Relaxed structures: Fm-3m HfO2(110) on Pnma YF3(010)

3 cells of HfO2(110) on 2 of YF3(010), with [1-1-2] along [100]; the film is strained by +3.2% and −0.5% in the plane and −0.8% along its normal. The learned potential PET-MAD placed the film on the substrate, for up to three pairs of terminations. DFT then relaxed up to 6 Å on each side of the interface, with the rest of the substrate held and the rest of the film rigid, and the same atoms of each slab alone.

The strained slab of Fm-3m HfO2(110) alone (33 Hf and 66 O atoms), relaxed in r2SCAN+rVV10:
99
Lattice="0 6.3697 0 -8.6792 0 0 0 0 32" pbc="T T F"
O -0.966 0.495 6.951
O -5.226 0.614 7.01
O -3.86 2.619 6.951
O -8.119 2.737 7.01
O -6.753 4.742 6.951
O -2.333 4.861 7.01
Hf -3.062 0.639 7.292
Hf -5.955 2.763 7.292
Hf -0.169 4.886 7.292
Hf -0.186 1.633 8.533
Hf -3.079 3.757 8.534
Hf -5.972 5.88 8.534
O -6.637 1.699 8.842
O -2.294 1.765 8.78
O -0.851 3.822 8.842
O -5.188 3.888 8.78
O -3.744 5.946 8.842
O -8.081 6.011 8.781
O -8.553 2.063 10.609
O -2.767 4.186 10.609
O -5.66 6.31 10.609
Hf -3.412 0.216 10.805
O -4.262 2.068 10.766
Hf -6.305 2.34 10.805
O -7.155 4.191 10.766
Hf -0.519 4.463 10.805
O -1.369 6.315 10.767
O -6.951 1.263 12.464
O -2.625 1.28 12.463
Hf -0.449 1.272 12.464
O -5.518 3.403 12.463
Hf -3.342 3.395 12.464
O -1.165 3.386 12.464
O -8.411 5.527 12.463
Hf -6.235 5.519 12.464
O -4.058 5.509 12.464
O -5.518 0.218 14.231
Hf -3.342 0.21 14.232
O -1.165 0.201 14.231
O -8.411 2.342 14.231
Hf -6.235 2.334 14.232
O -4.058 2.324 14.231
O -6.951 4.448 14.231
O -2.625 4.465 14.231
Hf -0.449 4.457 14.232
O -6.951 1.263 15.998
O -2.625 1.28 15.998
Hf -0.449 1.272 15.999
O -5.518 3.403 15.998
Hf -3.342 3.395 15.999
O -1.165 3.386 15.998
O -8.411 5.527 15.998
Hf -6.235 5.519 15.999
O -4.058 5.509 15.998
O -5.518 0.218 17.766
Hf -3.342 0.21 17.766
O -1.165 0.201 17.766
O -8.411 2.342 17.766
Hf -6.235 2.334 17.766
O -4.058 2.324 17.766
O -6.951 4.448 17.766
O -2.625 4.465 17.766
Hf -0.449 4.457 17.766
O -6.951 1.263 19.533
O -2.625 1.28 19.533
Hf -0.449 1.272 19.534
O -5.518 3.403 19.533
Hf -3.342 3.395 19.534
O -1.165 3.386 19.533
O -8.411 5.527 19.533
Hf -6.235 5.519 19.534
O -4.058 5.509 19.533
Hf -3.265 0.196 21.182
O -5.31 0.473 21.232
Hf -6.158 2.319 21.182
O -8.203 2.596 21.232
Hf -0.372 4.442 21.182
O -2.417 4.719 21.232
O -1.028 0.487 21.398
O -3.921 2.611 21.398
O -6.814 4.734 21.398
O -7.301 0.756 23.244
O -2.956 0.817 23.154
O -5.849 2.941 23.154
O -1.515 2.879 23.244
O -4.408 5.002 23.244
O -0.063 5.064 23.154
Hf -0.723 0.903 23.474
Hf -3.616 3.026 23.474
Hf -6.509 5.15 23.474
Hf -6.521 1.9 24.72
Hf -0.735 4.023 24.72
Hf -3.628 6.147 24.72
O -4.351 1.925 25.001
O -7.244 4.049 25.001
O -1.458 6.172 25.001
O -8.614 2.05 25.067
O -2.827 4.173 25.067
O -5.721 6.296 25.067
